Relaxed structures from a DFT study of these cases:
- Sn on Ga's site with added H near the interface of amorphous Al2O3 on amorphous InGa3Zn2O8
- Sn on Ga's site near the interface of amorphous Al2O3 on amorphous InGa3Zn2O8

They can include metastable forms and reference structures, such as a clean host or a free molecule. Learned potentials proposed many of the starting structures, and made any amorphous part.

A periodic cell (Al52Ga29HIn10O158SnZn20, charge +2), relaxed in r2SCAN:
271
Lattice="11 0 0 0 11 0 0 0 25.3497" pbc="T T T"
Ga 8.353 3.863 0.224
O 7.857 9.38 0.219
O 0.248 9.91 0.259
In 2.508 3.923 0.418
Zn 7.549 0.325 0.693
Zn 3.586 0.722 0.659
Ga 5.554 5.224 0.941
O 5.772 7.195 0.901
Ga 9.568 9.086 0.919
Ga 3.284 7.328 1.018
O 3.692 5.5 1.138
O 5.772 3.184 1.197
O 8.912 5.422 1.197
In 10.923 6.173 1.215
O 1.433 7.738 1.203
O 8.987 2.786 1.609
O 0.369 0.973 1.748
O 2.966 2.322 1.673
Zn 10.939 2.866 1.693
O 3.259 10.161 1.718
Zn 1.409 9.801 1.869
O 8.975 10.547 2.127
O 6.279 0.36 2.175
O 0.767 4.482 2.332
O 9.851 7.785 2.328
Ga 6.036 2.099 2.608
O 3.892 7.86 2.724
O 6.013 5.457 2.797
Zn 8.306 6.415 2.802
Ga 10.271 0.387 3.133
Ga 5.623 7.284 3.079
Zn 8.688 3.707 3.228
O 7.276 7.989 3.235
Ga 2.802 2.024 3.446
Ga 3.83 9.911 3.421
In 7.285 10.014 3.456
O 0.366 9.847 3.593
O 4.635 2.542 3.858
O 7.26 2.49 3.948
Zn 4.771 4.573 3.893
O 0.999 6.737 3.906
Ga 10.743 8.075 3.926
O 2.839 0.37 4.148
Ga 1.263 4.842 4.074
O 10.026 1.874 4.247
O 8.768 5.229 4.321
Zn 2.861 7.145 4.31
O 5.396 9.875 4.378
O 1.738 2.96 4.58
O 3.124 5.195 4.719
O 8.666 10.719 4.902
O 5.088 7.26 5.03
O 2.936 8.937 5.033
Zn 1.576 10.34 5.109
Ga 8.336 1.562 5.173
Ga 5.505 2.457 5.53
O 10.1 8.032 5.629
O 5.904 4.264 5.65
Zn 10.756 2.915 5.798
O 0.551 4.718 5.841
Ga 4.637 8.886 5.868
O 6.69 1.195 6.133
In 7.849 4.95 6.203
Zn 4.838 5.914 6.305
O 8.819 2.868 6.484
In 2.479 3.861 6.493
Zn 10.718 6.332 6.533
In 9.206 9.629 6.633
O 4.066 2.426 6.733
O 0.579 10.303 6.725
O 4.579 10.382 7.01
O 7.16 9.197 7.096
Ga 6.35 10.825 7.33
O 0.99 2.483 7.437
O 9.177 5.795 7.497
O 1.266 7.043 7.514
O 6.33 6.04 7.576
Zn 1.539 0.632 7.703
O 3.722 5.107 7.75
O 4.275 7.981 7.815
Ga 0.841 8.758 7.798
O 8.866 0.244 8.055
Ga 4.451 1.832 8.422
In 8.067 2.179 8.44
Zn 2.863 6.748 8.511
O 10.096 8.882 8.501
In 6.355 7.89 8.559
O 6.133 1.108 8.705
Ga 5.443 4.693 8.693
Ga 3.904 9.702 8.688
O 3.146 0.649 8.849
O 7.131 3.958 8.886
O 2.076 9.372 8.972
Ga 0.362 2.729 9.19
Zn 8.812 5.112 9.235
O 9.652 3.235 9.54
O 4.483 3.239 9.612
O 5.555 9.614 9.627
O 0.26 0.853 9.673
O 1.618 3.938 9.84
Ga 9.602 10.905 9.761
Ga 9.503 7.888 9.926
O 7.783 7.198 9.962
O 5.243 6.033 10.078
Zn 1.915 10.989 10.316
H 6.152 6.252 10.373
O 10.156 6.255 10.395
O 8.231 0.993 10.539
Zn 6.323 0.2 10.558
Ga 3.076 3.226 10.782
O 2.467 6.857 10.782
O 9.763 9.456 10.998
In 0.77 5.332 11.231
O 3.062 9.802 11.305
O 2.429 1.663 11.489
In 9.171 2.565 11.68
Sn 4.227 6.363 11.84
Zn 7.976 6.327 11.864
O 5.324 1.019 12.029
Ga 2.168 8.422 12.001
O 10.988 3.519 12.096
O 3.471 4.512 12.095
O 8.19 4.458 12.109
O 6.041 6.98 12.367
Zn 3.692 0.172 12.538
O 10.284 0.993 12.803
Ga 1.06 1.473 12.793
Ga 9.825 9.152 12.859
O 8.463 7.874 12.977
O 0.586 8.304 12.972
O 3.413 7.608 13.16
O 0.749 5.629 13.306
Ga 6.192 1.842 13.393
O 1.974 10.972 13.488
O 8.036 2.106 13.599
O 5.983 3.666 13.612
Ga 6.714 8.283 13.584
Zn 4.098 3.999 13.844
Al 7.83 4.079 13.812
O 6.551 10.073 13.787
Al 0.189 4.043 13.885
O 1.405 2.733 14.024
Al 0.725 7.056 14.298
O 9.705 10.015 14.465
Ga 9.439 0.929 14.593
O 9.532 4.031 14.574
O 7.488 5.619 14.743
O 4.195 5.705 14.974
Al 3.738 7.541 15.006
O 5.513 1.374 15.113
O 5.77 7.618 15.105
O 3.423 9.349 15.173
Al 2.042 10.473 15.165
O 2.079 6.828 15.349
O 10.333 7.277 15.308
Al 6.471 10.858 15.341
O 3.309 3.421 15.551
Al 5.879 5.783 15.608
Al 8.776 6.486 15.711
Al 1.493 2.497 15.82
O 0.842 4.293 15.789
O 8.068 0.385 15.915
O 10.555 1.915 15.853
Al 2.527 5.129 15.861
Al 9.977 8.988 15.983
O 0.713 9.647 16.037
O 2.324 0.952 16.056
O 8.286 8.21 16.078
Al 4.817 2.686 16.201
Al 9.819 3.563 16.374
O 5.848 4.125 16.455
O 5.783 9.8 16.545
Al 6.64 8.212 16.756
Al 4.118 9.395 16.826
O 8.133 2.875 16.948
O 9.021 5.184 16.911
O 4.064 7.649 16.998
O 6.718 6.369 17.168
Al 7.356 4.428 17.37
Al 8.027 1.218 17.489
O 2.637 5.29 17.604
O 4.373 1.944 17.686
O 2.939 10.215 17.704
O 1.61 2.588 17.761
Al 1.19 9.635 17.78
Al 2.739 1.041 17.942
O 10.247 9.131 18.08
O 10.387 3.48 18.179
Al 2.902 6.966 18.154
O 1.458 7.966 18.234
O 6.6 0.626 18.337
Al 1.283 4.336 18.387
O 9.434 0.831 18.483
Al 10.987 1.82 18.549
O 6.926 8.534 18.479
O 0.964 0.234 18.577
O 0.206 5.73 18.592
Al 7.327 6.83 18.946
Al 9.544 5.06 18.958
Al 10.825 7.437 18.96
O 7.584 4.789 19.087
O 9.075 6.867 19.071
Al 5.201 1.568 19.236
Al 9.532 10.26 19.343
Al 6.456 10.07 19.395
O 4.794 9.361 19.634
O 3.451 0.96 19.697
O 3.53 6.802 19.77
O 6.024 2.922 20.146
O 1.984 4.246 20.087
O 6.031 6.448 20.098
O 0.555 1.917 20.249
O 8.04 10.095 20.23
Al 1.079 0.163 20.475
Al 6.212 4.708 20.543
O 5.776 0.465 20.63
Al 4.979 7.842 20.635
O 2.191 9.743 20.598
O 9.863 4.701 20.677
O 0.258 7.502 20.678
Al 3.865 10.486 20.683
Al 3.021 5.513 20.843
O 10.53 10.332 20.759
Al 1.393 3.032 21.263
O 4.453 4.642 21.433
Al 6.639 1.818 21.496
Al 0.118 5.831 21.544
Al 1.801 8.155 21.539
O 6.315 8.604 21.614
O 1.869 6.26 21.939
O 3.675 8.165 21.9
Al 7.684 9.582 21.896
O 8.319 2.355 21.968
O 7.254 4.896 22.039
Al 8.939 4.22 22.147
O 1.09 0.417 22.269
O 2.773 2.449 22.263
O 0.5 3.993 22.4
O 3.996 10.914 22.497
Al 10.702 10.191 22.581
Al 4.203 3.404 22.679
O 9.176 9.069 22.712
O 9.85 6.034 22.77
O 7.175 0.109 22.854
O 5.695 2.472 22.852
Al 2.565 0.82 23.046
O 0.887 8.839 23.034
Al 8.52 1.373 23.457
Al 6.645 5.771 23.463
Al 9.309 7.482 23.534
Al 4.265 7.917 23.516
Al 5.453 10.789 23.545
O 5.077 6.408 23.599
O 10.021 0.494 23.864
O 9.314 3.767 23.94
O 7.649 7.118 24.039
Al 0.077 3.979 24.07
O 5.44 9.133 24.188
O 4.095 3.499 24.438
O 2.139 0.563 24.698
O 2.921 8.032 24.66
Al 5.753 2.602 24.764
O 6.696 4.569 24.828
Al 1.087 8.407 24.778
O 5.172 0.871 24.906
O 7.58 1.929 24.867
O 0.96 5.184 24.996
O 10.311 7.704 24.986
O 0.55 2.614 25.09
Al 6.657 8.185 25.085
Al 0.426 0.77 25.208

A periodic cell (Al52Ga29HIn10O158SnZn20, charge +2), relaxed in r2SCAN:
271
Lattice="11 0 0 0 11 0 0 0 25.3497" pbc="T T T"
Ga 8.367 3.888 0.223
O 7.885 9.386 0.217
O 0.287 9.914 0.278
In 2.518 3.92 0.422
Zn 7.587 0.335 0.689
Zn 3.614 0.7 0.663
O 5.657 7.207 0.773
Ga 5.557 5.234 0.929
Ga 9.597 9.093 0.923
Ga 3.411 7.343 0.991
O 8.952 5.45 1.147
O 5.808 3.19 1.2
O 3.701 5.482 1.153
In 10.973 6.192 1.211
O 1.508 7.731 1.187
O 8.978 2.807 1.615
O 3.003 2.311 1.657
Zn 10.925 2.882 1.684
O 3.288 10.141 1.72
O 0.385 1.003 1.76
Zn 1.448 9.716 1.891
O 6.288 0.339 2.144
O 9.003 10.559 2.131
O 0.79 4.483 2.298
O 9.879 7.789 2.321
Ga 6.043 2.072 2.594
O 3.935 7.854 2.739
O 6.042 5.487 2.766
Zn 8.321 6.399 2.756
Ga 10.31 0.385 3.139
O 7.287 7.999 3.105
Ga 5.639 7.283 3.194
Zn 8.665 3.666 3.263
Ga 2.814 2 3.424
Ga 3.858 9.894 3.429
In 7.306 10.015 3.438
O 0.382 9.833 3.598
O 4.649 2.523 3.84
Zn 4.779 4.546 3.818
O 0.993 6.742 3.885
Ga 10.73 8.069 3.946
O 7.264 2.413 3.956
Ga 1.278 4.846 4.037
O 2.85 0.353 4.137
O 10.015 1.847 4.274
O 8.761 5.226 4.295
Zn 2.855 7.146 4.289
O 5.433 9.858 4.377
O 1.74 2.951 4.535
O 3.136 5.198 4.623
O 8.648 10.676 4.936
O 2.977 8.925 5.022
O 5.176 7.259 5.053
Zn 1.603 10.317 5.12
Ga 8.341 1.52 5.218
Ga 5.535 2.442 5.515
O 5.953 4.251 5.571
O 10.073 7.991 5.641
Zn 10.731 2.93 5.793
O 0.553 4.715 5.798
Ga 4.678 8.896 5.897
O 6.717 1.212 6.207
In 7.86 4.976 6.187
Zn 4.9 5.849 6.247
In 2.481 3.814 6.421
O 8.803 2.882 6.503
Zn 10.742 6.306 6.564
O 4.077 2.402 6.686
In 9.133 9.56 6.664
O 0.563 10.274 6.706
O 4.586 10.476 6.978
O 7.099 9.153 7.174
O 0.958 2.475 7.401
Ga 6.362 10.821 7.402
O 9.19 5.759 7.518
O 1.293 7.025 7.535
O 3.728 5.037 7.59
O 6.335 6.016 7.595
Zn 1.499 0.62 7.685
O 4.27 8.069 7.663
Ga 0.84 8.738 7.795
O 8.769 0.23 8.075
Ga 4.422 1.876 8.402
In 7.991 2.216 8.448
Zn 2.992 6.704 8.355
O 10.09 8.856 8.49
Ga 3.873 9.774 8.609
O 6.093 1.146 8.75
In 6.219 7.833 8.68
O 3.099 0.709 8.841
Ga 5.39 4.792 8.787
O 2.075 9.412 8.928
Ga 0.304 2.729 9.138
O 7.06 3.987 9.058
Zn 8.737 5.098 9.249
O 9.601 3.214 9.55
O 0.206 0.859 9.64
O 4.401 3.286 9.605
O 5.46 9.653 9.628
O 4.685 6.312 9.74
O 1.51 3.951 9.832
Ga 9.553 10.924 9.763
Ga 9.455 7.908 9.922
O 7.71 7.366 10.056
Zn 1.85 10.974 10.287
O 9.993 6.237 10.438
Zn 6.263 0.209 10.572
O 8.189 0.976 10.587
Ga 2.965 3.213 10.741
O 2.142 6.854 10.941
O 9.824 9.472 10.991
In 0.628 5.324 11.262
O 2.937 9.804 11.333
O 2.367 1.647 11.467
Sn 4.045 6.284 11.6
In 9.142 2.551 11.688
Zn 7.897 6.333 11.781
O 5.296 0.994 12.087
O 10.982 3.469 12.143
O 3.332 4.459 12.089
Ga 2.113 8.407 12.067
O 8.248 4.447 12.177
O 5.921 6.027 12.294
Zn 3.623 0.188 12.5
H 6.001 5.085 12.58
O 10.255 0.97 12.84
Ga 1.018 1.522 12.788
Ga 9.868 9.206 12.84
O 3.583 7.628 13.011
O 8.45 7.913 12.953
O 0.572 8.354 13.115
Ga 6.195 1.796 13.439
O 0.553 5.666 13.36
O 1.934 0.024 13.503
O 5.983 3.658 13.6
O 8.027 2.097 13.673
Zn 4.066 3.996 13.807
Al 0.174 4.043 13.931
Al 7.886 4.044 13.861
O 6.675 10.255 13.947
O 1.406 2.748 14.052
Ga 7.2 8.551 14.128
Al 0.636 7.061 14.389
O 9.638 10.003 14.485
Ga 9.436 0.941 14.634
O 9.542 3.967 14.646
O 7.525 5.6 14.765
Al 3.795 7.541 14.825
O 4.214 5.711 14.962
O 5.781 7.628 15.033
O 3.388 9.32 15.134
O 5.538 1.45 15.198
Al 2.033 10.5 15.152
O 2.122 6.849 15.264
O 10.279 7.311 15.475
Al 6.497 10.984 15.518
O 3.319 3.447 15.555
Al 5.899 5.777 15.562
Al 1.523 2.512 15.838
O 0.873 4.317 15.823
Al 2.559 5.162 15.849
Al 8.708 6.492 15.834
O 10.584 1.9 15.91
O 8.118 8.283 15.932
O 8.138 0.389 16.039
Al 9.97 9.056 16.032
O 0.703 9.697 16.036
O 2.364 0.964 16.065
Al 4.811 2.741 16.243
Al 9.829 3.538 16.422
O 5.855 4.164 16.478
O 5.742 9.821 16.565
Al 6.461 8.184 16.826
Al 4.079 9.401 16.769
O 8.132 2.878 17.005
O 9.036 5.161 16.958
O 4.206 7.674 17.046
O 6.8 6.384 17.128
Al 7.359 4.426 17.401
Al 8.059 1.242 17.588
O 2.679 5.334 17.592
O 4.384 1.983 17.724
O 2.946 10.22 17.694
O 1.643 2.602 17.775
Al 1.207 9.66 17.77
Al 2.765 1.051 17.953
O 10.23 9.153 18.043
O 10.411 3.481 18.203
Al 2.966 7.001 18.154
O 1.489 7.981 18.192
O 6.6 0.617 18.344
Al 1.326 4.358 18.37
O 6.938 8.528 18.49
O 0.978 0.242 18.583
O 9.463 0.863 18.561
Al 0.023 1.834 18.568
O 0.236 5.737 18.566
Al 9.578 5.067 18.949
Al 10.869 7.434 18.94
Al 7.363 6.836 18.978
O 9.111 6.887 19.032
O 7.596 4.823 19.104
Al 5.214 1.567 19.263
Al 6.464 10.063 19.434
Al 9.559 10.27 19.361
O 4.8 9.366 19.637
O 3.469 0.947 19.707
O 3.547 6.819 19.78
O 6.066 2.921 20.144
O 2.002 4.266 20.079
O 6.042 6.454 20.096
O 8.067 10.101 20.229
O 0.591 1.924 20.262
Al 1.098 0.171 20.487
O 5.807 0.469 20.642
Al 6.224 4.711 20.555
Al 4.998 7.851 20.638
O 2.192 9.742 20.582
O 9.883 4.731 20.67
O 0.289 7.505 20.657
Al 3.864 10.466 20.696
Al 3.042 5.522 20.844
O 10.557 10.326 20.771
Al 1.42 3.052 21.264
O 4.468 4.625 21.405
Al 6.678 1.819 21.505
Al 1.821 8.166 21.539
Al 0.141 5.843 21.55
O 6.355 8.629 21.569
O 1.895 6.276 21.941
O 3.694 8.219 21.887
Al 7.716 9.601 21.903
O 8.357 2.369 21.961
O 7.282 4.904 22.035
Al 8.966 4.233 22.143
O 1.116 0.418 22.276
O 2.789 2.468 22.271
O 0.511 4.009 22.392
O 4.011 10.934 22.493
Al 10.729 10.197 22.599
Al 4.228 3.414 22.682
O 9.2 9.076 22.721
O 7.207 0.136 22.845
O 5.72 2.482 22.849
O 9.866 6.048 22.769
O 0.912 8.842 23.035
Al 2.585 0.839 23.054
Al 8.563 1.406 23.464
Al 6.665 5.786 23.451
O 5.09 6.412 23.461
Al 9.331 7.491 23.55
Al 4.299 7.933 23.492
Al 5.477 10.819 23.529
O 10.049 0.5 23.875
O 9.333 3.762 23.935
O 7.663 7.132 24.041
Al 0.098 3.984 24.07
O 5.482 9.155 24.142
O 4.12 3.516 24.438
O 2.967 8.042 24.64
O 2.164 0.569 24.703
Al 5.773 2.612 24.767
O 6.706 4.588 24.82
Al 1.136 8.409 24.78
O 5.187 0.884 24.896
O 7.602 1.941 24.864
O 0.985 5.191 24.978
O 10.349 7.717 24.987
O 0.569 2.618 25.088
Al 6.669 8.211 25.078
Al 0.46 0.771 25.234

A periodic cell (Al52Ga29HIn10O158SnZn20, charge +2), relaxed in r2SCAN:
271
Lattice="11 0 0 0 11 0 0 0 25.3497" pbc="T T T"
Ga 8.353 3.876 0.217
O 7.869 9.367 0.214
O 0.277 9.904 0.281
In 2.505 3.906 0.416
Zn 7.558 0.307 0.669
Zn 3.594 0.685 0.655
O 5.624 7.208 0.735
Ga 5.543 5.226 0.915
Ga 9.588 9.08 0.919
Ga 3.425 7.341 0.97
O 8.951 5.443 1.127
O 3.691 5.473 1.138
O 5.8 3.175 1.194
In 10.976 6.183 1.208
O 1.513 7.721 1.174
O 8.973 2.799 1.608
O 2.997 2.298 1.654
Zn 10.92 2.87 1.684
O 3.291 10.122 1.714
O 0.382 0.991 1.759
Zn 1.449 9.7 1.884
O 6.286 0.316 2.148
O 9.004 10.542 2.128
O 0.79 4.468 2.3
O 9.885 7.777 2.321
Ga 6.054 2.054 2.583
O 6.039 5.484 2.746
Zn 8.325 6.386 2.742
O 3.941 7.84 2.734
Ga 10.314 0.367 3.139
O 7.288 7.986 3.082
Ga 5.643 7.273 3.201
Zn 8.671 3.655 3.257
Ga 2.824 1.98 3.421
Ga 3.875 9.875 3.419
In 7.321 9.999 3.442
O 0.397 9.822 3.6
O 4.66 2.506 3.831
Zn 4.791 4.524 3.801
O 7.279 2.391 3.944
O 0.998 6.724 3.881
Ga 10.741 8.059 3.943
Ga 1.289 4.825 4.037
O 2.874 0.333 4.136
O 10.039 1.837 4.274
O 8.769 5.217 4.281
Zn 2.858 7.127 4.275
O 5.445 9.829 4.378
O 1.758 2.931 4.541
O 3.153 5.182 4.62
O 8.68 10.657 4.933
O 2.989 8.898 5.024
O 5.191 7.238 5.058
Zn 1.625 10.298 5.118
Ga 8.365 1.504 5.206
Ga 5.556 2.419 5.5
O 5.977 4.226 5.551
O 10.109 7.999 5.647
Zn 10.744 2.93 5.812
O 0.585 4.707 5.804
Ga 4.682 8.867 5.894
O 6.732 1.175 6.173
In 7.887 4.954 6.183
Zn 4.934 5.81 6.234
In 2.511 3.794 6.417
O 8.821 2.863 6.49
Zn 10.783 6.314 6.561
O 4.106 2.376 6.687
In 9.193 9.568 6.681
O 0.652 10.267 6.745
O 4.608 10.433 6.989
O 7.164 9.151 7.206
O 0.996 2.492 7.435
Ga 6.385 10.801 7.373
O 9.235 5.737 7.486
O 1.332 7.036 7.537
O 3.77 5.007 7.599
O 6.37 5.993 7.568
Zn 1.538 0.648 7.699
O 4.314 8.039 7.685
Ga 0.906 8.748 7.851
O 8.88 0.245 8.067
Zn 3.038 6.672 8.293
Ga 4.469 1.853 8.401
In 8.058 2.195 8.457
O 10.155 8.885 8.521
Ga 3.924 9.734 8.637
O 6.14 1.111 8.73
In 6.283 7.8 8.68
O 3.152 0.675 8.844
Ga 5.462 4.756 8.782
O 7.133 3.969 9.025
O 2.138 9.351 9.039
Ga 0.373 2.736 9.193
Zn 8.81 5.124 9.241
O 9.661 3.22 9.55
O 4.475 3.256 9.605
O 0.287 0.853 9.68
O 5.506 9.609 9.661
O 4.84 6.252 9.782
Ga 9.619 10.916 9.774
O 1.609 3.949 9.874
Ga 9.539 7.895 9.94
O 7.828 7.233 9.962
Zn 1.961 0.005 10.318
O 10.189 6.247 10.334
Zn 6.307 0.201 10.57
O 8.231 0.978 10.558
Ga 3.081 3.251 10.788
O 9.807 9.461 11.019
O 2.31 6.895 11.064
In 0.727 5.325 11.271
O 3.046 9.82 11.41
O 2.429 1.689 11.52
Sn 4.235 6.406 11.642
In 9.145 2.574 11.681
Zn 7.806 6.316 11.742
O 5.326 1.044 12.049
Ga 2.028 8.49 12.018
O 10.963 3.508 12.129
O 8.191 4.483 12.124
O 3.518 4.563 12.075
O 5.983 6.989 12.363
Zn 3.659 0.284 12.567
O 10.264 0.981 12.819
Ga 1.031 1.482 12.812
Ga 9.771 9.162 12.88
O 8.447 7.842 12.962
O 0.54 8.339 13.07
H 4.143 8.622 13.067
O 3.581 7.836 13.189
O 0.669 5.639 13.346
Ga 6.189 1.869 13.414
O 1.971 10.997 13.539
O 8.03 2.113 13.606
Ga 6.753 8.232 13.638
O 5.993 3.69 13.651
Zn 4.119 4.074 13.833
Al 7.827 4.114 13.82
O 6.472 10.017 13.803
Al 0.155 4.044 13.917
O 1.379 2.741 14.04
Al 0.667 7.053 14.346
O 9.653 10.013 14.491
Ga 9.411 0.933 14.606
O 9.503 4.033 14.611
O 7.478 5.646 14.764
O 4.191 5.735 15.01
O 5.486 1.368 15.113
Al 3.764 7.56 15.149
O 5.763 7.617 15.153
Al 2.057 10.484 15.216
O 2.094 6.843 15.296
O 3.446 9.366 15.263
Al 6.428 10.839 15.346
O 10.318 7.275 15.396
O 3.308 3.439 15.529
Al 5.878 5.78 15.638
Al 1.471 2.511 15.828
O 0.839 4.308 15.799
Al 8.754 6.488 15.764
O 8.022 0.39 15.916
O 10.532 1.921 15.867
Al 2.521 5.128 15.851
Al 9.958 9.002 16.014
O 0.694 9.665 16.048
O 2.318 0.983 16.075
O 8.264 8.22 16.096
Al 4.796 2.688 16.2
Al 9.768 3.544 16.398
O 5.829 4.126 16.476
O 5.781 9.795 16.586
Al 6.641 8.22 16.804
O 8.988 5.17 16.944
O 8.097 2.861 16.978
Al 4.132 9.414 16.967
O 4.042 7.654 17.053
O 6.709 6.368 17.198
Al 7.329 4.411 17.405
Al 7.977 1.197 17.508
O 2.615 5.298 17.594
O 4.361 1.948 17.692
O 2.88 10.247 17.712
O 1.591 2.604 17.771
Al 1.155 9.65 17.794
Al 2.718 1.069 17.952
O 10.224 9.139 18.083
O 10.367 3.487 18.188
Al 2.856 6.957 18.173
O 1.433 7.978 18.241
O 6.574 0.597 18.376
Al 1.262 4.345 18.382
O 9.417 0.849 18.468
O 6.92 8.515 18.529
O 0.919 0.246 18.588
Al 10.963 1.832 18.555
O 0.191 5.741 18.58
Al 9.536 5.062 18.963
Al 7.314 6.812 18.983
Al 10.804 7.441 18.973
O 7.567 4.786 19.115
O 9.062 6.864 19.087
Al 5.194 1.541 19.238
Al 9.543 10.295 19.34
O 4.709 9.364 19.519
Al 6.437 10.007 19.514
O 3.42 0.97 19.702
O 3.512 6.787 19.77
O 1.963 4.261 20.086
O 6.008 6.432 20.123
O 6.034 2.886 20.15
O 8.069 10.184 20.235
O 0.533 1.931 20.255
Al 1.067 0.179 20.479
O 5.722 0.432 20.649
Al 6.197 4.679 20.552
Al 4.939 7.845 20.557
O 2.161 9.75 20.586
O 9.869 4.706 20.679
O 0.253 7.491 20.687
Al 3.84 10.477 20.671
O 10.532 10.329 20.766
Al 3.019 5.501 20.855
Al 1.39 3.036 21.262
O 4.442 4.595 21.406
O 6.32 8.751 21.37
Al 6.65 1.776 21.498
Al 1.791 8.167 21.532
Al 0.126 5.823 21.563
O 3.685 8.222 21.848
O 8.33 2.354 21.945
O 1.884 6.276 21.95
Al 7.711 9.624 21.879
O 7.259 4.877 22.032
Al 8.937 4.2 22.13
O 1.077 0.431 22.271
O 2.761 2.452 22.269
O 0.507 4.005 22.398
O 3.97 10.919 22.491
Al 10.704 10.197 22.588
Al 4.207 3.382 22.675
O 9.172 9.066 22.711
O 7.184 0.143 22.826
O 5.696 2.444 22.849
O 9.853 6.02 22.79
Al 2.552 0.825 23.048
O 0.893 8.849 23.033
Al 6.646 5.77 23.436
O 5.08 6.413 23.421
Al 8.556 1.426 23.464
Al 9.32 7.479 23.541
Al 4.277 7.926 23.457
Al 5.45 10.822 23.502
O 10.024 0.49 23.881
O 9.314 3.709 23.923
O 7.641 7.129 24.005
Al 0.077 3.972 24.068
O 5.495 9.139 24.065
O 4.109 3.495 24.434
O 2.962 8.047 24.62
O 2.143 0.554 24.7
Al 5.754 2.586 24.765
O 6.694 4.588 24.816
Al 1.126 8.408 24.773
O 5.177 0.854 24.901
O 7.578 1.929 24.866
O 0.97 5.177 24.978
O 10.335 7.712 24.982
Al 6.652 8.205 25.047
O 0.557 2.607 25.087
Al 0.441 0.76 25.233
